Relaxed crystal structures

Li2GeTe3 (Cmc21), relaxed in r2SCAN+rVV10:
{"group": "Cmc2_1", "cell": {"a": 13.312, "b": 7.664, "c": 7.085}, "sites": [["Li", "8b", 0.1659, 0.1487, 0], ["Ge", "4a", 0, 0.3398, 0.4862], ["Te", "4a", 0, 0.3353, 0.8648], ["Te", "8b", 0.1607, 0.1905, 0.3816]]}

Sc2GeTe4 (C2/m), relaxed in HSEsol:
{"group": "C2/m", "cell": {"a": 14.004, "b": 4.108, "c": 7.078, "beta": 99.79}, "sites": [["Sc", "4i", 0.2524, 0, 0.7447], ["Ge", "2a", 0, 0, 0], ["Te", "4i", 0.1281, 0, 0.3738], ["Te", "4i", 0.3733, 0, 0.1211]]}
